Relaxed structures from a DFT study of interstitial F in amorphous In-Ga-Zn oxide (In:Ga:Zn = 10:1:1)

They can include metastable forms and reference structures, such as a clean host or a free molecule. Learned potentials proposed many of the starting structures, and made any amorphous part.

A periodic cell (FGa6In60O105Zn6, charge -1), relaxed in r2SCAN:
178
Lattice="13.3139 0 0 0 13.3139 0 0 0 13.3139" pbc="T T T"
O 12.516 2.2 0.058
O 2.391 4.891 0.117
O 1.795 7.74 0.105
O 8.666 10.686 0.085
In 6.254 3.364 0.215
Zn 10.801 5.667 0.202
In 12.978 7.85 0.218
In 6.257 6.701 0.282
O 1.899 2.38 0.492
In 6.689 9.681 0.49
O 6.163 11.725 0.74
O 12.692 5.688 0.812
In 10.127 9.471 0.819
O 10.095 0.231 0.942
In 8.202 12.638 0.916
O 4.662 2.265 1.019
O 4.828 8.37 0.969
In 2.85 9.55 1.028
In 12.977 11.379 1.129
O 4.848 5.381 1.179
In 0.528 1.117 1.371
In 3 6.496 1.434
O 9.599 3.126 1.63
Ga 8.494 4.693 1.64
In 3.015 3.456 1.936
O 9.998 5.75 1.988
O 1.249 10.532 2.075
O 7.003 3.588 2.232
O 7.389 6.275 2.226
O 11.281 10.711 2.208
O 6.987 0.439 2.331
O 12.604 8.024 2.414
O 12.833 13.072 2.46
O 6.486 9.754 2.63
In 5.398 12.04 2.622
O 2.659 8.159 2.703
O 9.262 8.874 2.681
O 3.783 10.682 2.684
O 2.166 5.164 2.816
In 5.666 1.96 2.929
In 10.8 12.747 2.941
In 11.873 5.868 2.956
O 12.092 3.584 3.13
O 8.839 11.953 3.087
O 4.269 0.392 3.203
O 1.619 1.958 3.232
In 5.838 5.174 3.176
Ga 10.365 2.882 3.265
In 4.804 8.684 3.316
O 4.405 3.601 3.517
Ga 2.193 10.896 3.65
In 11.139 9.163 3.678
In 8.486 7.046 3.785
O 10.04 1.202 3.987
O 4.674 6.696 3.964
In 0.919 7.983 3.966
In 7.978 10.21 4.051
Ga 2.836 0.86 4.202
In 7.91 0.176 4.295
O 10.473 7.082 4.354
In 0.211 3.036 4.536
O 13.119 6.275 4.517
O 6.452 11.864 4.458
O 1.927 12.553 4.465
O 9.588 3.955 4.575
In 3.201 5.364 4.689
O 6.743 1.934 4.773
O 7.04 5.389 4.951
O 1.551 9.783 4.965
O 11.534 12.328 4.955
O 7.545 8.372 5.094
Zn 7.759 3.603 5.201
O 4.517 9.643 5.164
F 9.801 10.03 5.155
O 12.261 8.953 5.43
O 1.671 4.161 5.456
O 2.13 7.068 5.521
In 0.147 12.672 5.5
O 3.459 1.562 5.745
O 12.976 1.387 5.811
In 10.631 0.6 6.072
O 12.43 4.051 6.126
Ga 10.611 4.157 6.128
O 8.666 0.007 6.243
O 4.352 4.257 6.244
In 5.426 11.241 6.185
In 10.929 7.505 6.325
In 0.559 5.748 6.432
In 3.214 8.679 6.436
In 5.415 1.928 6.469
Zn 2.784 3.134 6.701
In 5.842 5.536 6.817
O 7.3 10.581 6.848
O 10.058 5.681 6.921
O 10.215 2.582 7.028
O 6.992 3.375 7.067
In 13.282 9.585 7.08
O 5.835 13.186 7.124
In 7.537 8.558 7.208
O 4.439 7.22 7.347
O 0.391 11.666 7.336
O 12.702 7.253 7.507
In 12.637 2.321 7.781
O 9.597 8.272 7.821
O 4.223 10.566 7.784
O 7.289 6.514 7.929
O 1.791 9.19 7.944
In 7.826 12.361 7.903
O 11.453 0.374 7.998
O 1.426 2.894 8.006
O 1.848 5.82 8.105
In 8.513 2.727 8.315
O 4.484 1.959 8.433
O 2.782 13.146 8.379
In 2.311 11.151 8.593
O 12.448 4.129 8.843
In 9.248 6.151 8.762
Ga 3.381 6.651 8.831
Zn 10.082 9.808 8.943
Zn 12.93 12.639 8.914
O 12.063 9.599 8.977
In 4.795 13.149 9.025
O 8.516 0.838 9.205
O 4.876 5.402 9.161
O 9.299 11.553 9.215
O 6.827 8.803 9.259
In 2.189 1.543 9.384
O 9.515 4.124 9.535
In 12.439 7.528 9.53
O 6.505 11.901 9.547
Zn 10.325 0.013 9.637
O 0.071 1.185 9.581
In 1.158 4.515 9.579
In 5.21 10.037 9.685
In 4.994 3.395 9.773
In 6.128 6.963 9.944
O 3.907 8.287 9.916
O 7.065 3.141 10.015
O 10.729 6.671 10.228
O 0.942 11.357 10.225
O 2.852 3.481 10.364
O 3.899 11.592 10.402
In 11.395 3.812 10.574
O 2.371 6.279 10.57
O 8.059 6.287 10.62
O 11.777 12.37 10.659
In 7.346 1.184 10.942
O 9.747 9.55 10.913
O 5.258 0.778 11.022
In 12.494 10.39 10.986
In 8.18 10.98 11.053
O 10.882 1.738 11.162
O 0.126 8.307 11.167
O 2.063 0.873 11.347
O 13.282 4.399 11.331
In 2.296 8.272 11.343
In 8.337 4.28 11.362
In 12.805 0.777 11.579
In 9.31 7.673 11.618
O 6.228 10.248 11.708
In 3.613 5.097 11.788
O 5.259 6.407 11.781
In 2.219 12.09 11.81
O 4.888 3.387 11.94
In 5.402 12.181 12.098
O 7.697 12.803 12.065
O 10.282 4.271 12.323
O 2.544 10.095 12.394
O 8.008 2.394 12.543
In 3.628 1.583 12.561
O 7.777 8.03 13.063
O 12.269 9.944 13.061
O 0.439 12.812 13.071
O 3.702 12.842 13.134
In 10.214 2.089 13.223
O 7.622 4.986 13.246
O 10.793 7.651 13.166
In 0.449 4.049 13.267

A periodic cell (FGa6In60O105Zn6, charge -1), relaxed in HSE06:
178
Lattice="13.3139 0 0 0 13.3139 0 0 0 13.3139" pbc="T T T"
O 12.529 2.248 0.082
O 2.39 4.899 0.118
O 1.784 7.74 0.1
O 8.676 10.674 0.107
In 6.267 3.349 0.212
Zn 10.804 5.699 0.219
In 12.985 7.865 0.242
In 6.223 6.69 0.258
O 1.924 2.386 0.498
In 6.715 9.663 0.502
O 12.692 5.709 0.831
In 10.198 9.535 0.794
O 6.184 11.694 0.773
O 4.814 8.394 0.932
In 8.206 12.622 0.93
O 10.071 0.254 0.953
O 4.68 2.273 1.024
In 2.876 9.564 1
In 13.002 11.42 1.101
O 4.84 5.405 1.183
In 0.533 1.155 1.358
In 3.003 6.504 1.437
Ga 8.478 4.701 1.646
O 9.604 3.156 1.653
In 3.022 3.473 1.928
O 9.985 5.775 2.005
O 1.303 10.609 2
O 6.988 3.594 2.229
O 7.387 6.261 2.242
O 11.328 10.748 2.204
O 6.964 0.437 2.337
O 12.624 8.057 2.418
O 12.815 13.109 2.397
O 9.341 8.926 2.64
O 6.535 9.629 2.632
In 5.367 12.092 2.608
O 2.653 8.182 2.665
O 3.806 10.685 2.693
O 2.176 5.173 2.809
In 5.667 1.979 2.945
In 10.802 12.773 2.935
In 11.872 5.892 2.972
O 8.839 11.97 3.074
O 4.249 0.426 3.192
O 1.595 1.974 3.244
O 12.059 3.629 3.184
In 5.836 5.186 3.195
Ga 10.341 2.906 3.301
In 4.793 8.692 3.304
O 4.397 3.608 3.501
In 8.571 7.161 3.626
Ga 2.184 10.912 3.614
In 11.182 9.214 3.687
O 4.629 6.703 3.903
In 0.957 7.973 3.943
O 10.031 1.212 3.992
In 7.97 10.223 4.036
Ga 2.819 0.877 4.199
In 7.894 0.159 4.291
O 10.5 7.12 4.339
O 6.429 11.833 4.431
O 1.911 12.565 4.448
O 13.121 6.318 4.521
In 0.192 3.052 4.551
O 9.554 3.946 4.621
In 3.199 5.357 4.686
O 6.718 1.891 4.79
O 1.503 9.79 4.889
O 11.559 12.391 4.937
O 6.907 5.307 5.01
O 7.647 8.354 5.066
F 9.802 10.134 5.087
Zn 7.718 3.582 5.246
O 4.504 9.609 5.173
O 1.646 4.181 5.451
O 2.139 7.069 5.515
O 12.186 9.003 5.491
In 0.157 12.701 5.515
O 3.463 1.555 5.746
O 13.005 1.407 5.827
In 10.613 0.605 6.073
O 12.42 4.064 6.147
Ga 10.601 4.145 6.155
In 5.421 11.2 6.179
O 8.668 13.274 6.228
O 4.294 4.277 6.258
In 10.915 7.497 6.322
In 0.556 5.769 6.431
In 3.22 8.647 6.448
In 5.409 1.864 6.498
Zn 2.759 3.131 6.681
In 5.804 5.502 6.85
O 7.282 10.537 6.828
O 10.079 5.679 6.946
O 10.184 2.566 7.034
O 6.965 3.296 7.113
In 13.258 9.605 7.09
O 5.825 13.134 7.133
In 7.539 8.515 7.179
O 0.394 11.677 7.326
O 4.412 7.195 7.373
O 12.684 7.256 7.514
In 12.66 2.304 7.793
O 9.582 8.261 7.807
O 4.227 10.551 7.789
O 7.29 6.482 7.92
O 1.78 9.224 7.887
In 7.811 12.318 7.875
O 11.485 0.388 7.983
O 1.434 2.865 8.02
O 1.806 5.829 8.13
In 8.51 2.713 8.348
O 2.813 13.134 8.398
O 4.519 1.919 8.474
In 2.326 11.153 8.564
In 9.246 6.144 8.768
O 12.45 4.062 8.88
Ga 3.364 6.63 8.857
Zn 12.967 12.651 8.922
O 12.06 9.611 8.993
Zn 10.073 9.777 8.953
In 4.817 13.118 9.059
O 8.522 0.823 9.22
O 4.883 5.375 9.152
O 6.766 8.755 9.218
O 9.289 11.531 9.172
In 2.22 1.534 9.391
O 9.517 4.12 9.55
In 12.417 7.544 9.526
O 6.526 11.851 9.532
O 0.101 1.171 9.632
In 1.152 4.495 9.584
Zn 10.319 13.245 9.561
In 5.192 10.003 9.691
In 5.011 3.379 9.784
In 6.139 6.92 9.928
O 3.852 8.294 9.918
O 7.077 3.129 10.052
O 10.707 6.712 10.22
O 0.974 11.374 10.204
O 2.863 3.497 10.341
O 3.932 11.576 10.415
In 11.395 3.807 10.606
O 2.38 6.263 10.584
O 8.062 6.278 10.623
O 11.774 12.351 10.64
O 9.644 9.535 10.893
O 5.316 0.733 11.048
In 7.38 1.172 10.966
In 12.566 10.4 10.974
In 8.143 10.987 11.019
O 0.13 8.319 11.139
O 10.888 1.769 11.227
O 2.197 0.856 11.329
O 13.277 4.432 11.337
In 2.282 8.258 11.35
In 8.344 4.282 11.374
In 12.743 0.761 11.583
In 9.285 7.676 11.633
O 6.231 10.241 11.718
In 3.606 5.068 11.786
O 5.253 6.371 11.754
In 2.255 12.097 11.793
O 4.887 3.364 11.944
In 5.424 12.157 12.123
O 7.711 12.781 12.075
O 10.275 4.306 12.333
O 2.495 10.096 12.383
In 3.673 1.55 12.596
O 8.021 2.394 12.557
O 12.288 9.974 13.044
O 0.44 12.852 13.025
O 7.744 7.997 13.061
O 10.8 7.689 13.157
O 3.732 12.808 13.154
In 10.213 2.113 13.26
In 0.453 4.077 13.262
O 7.605 4.979 13.25
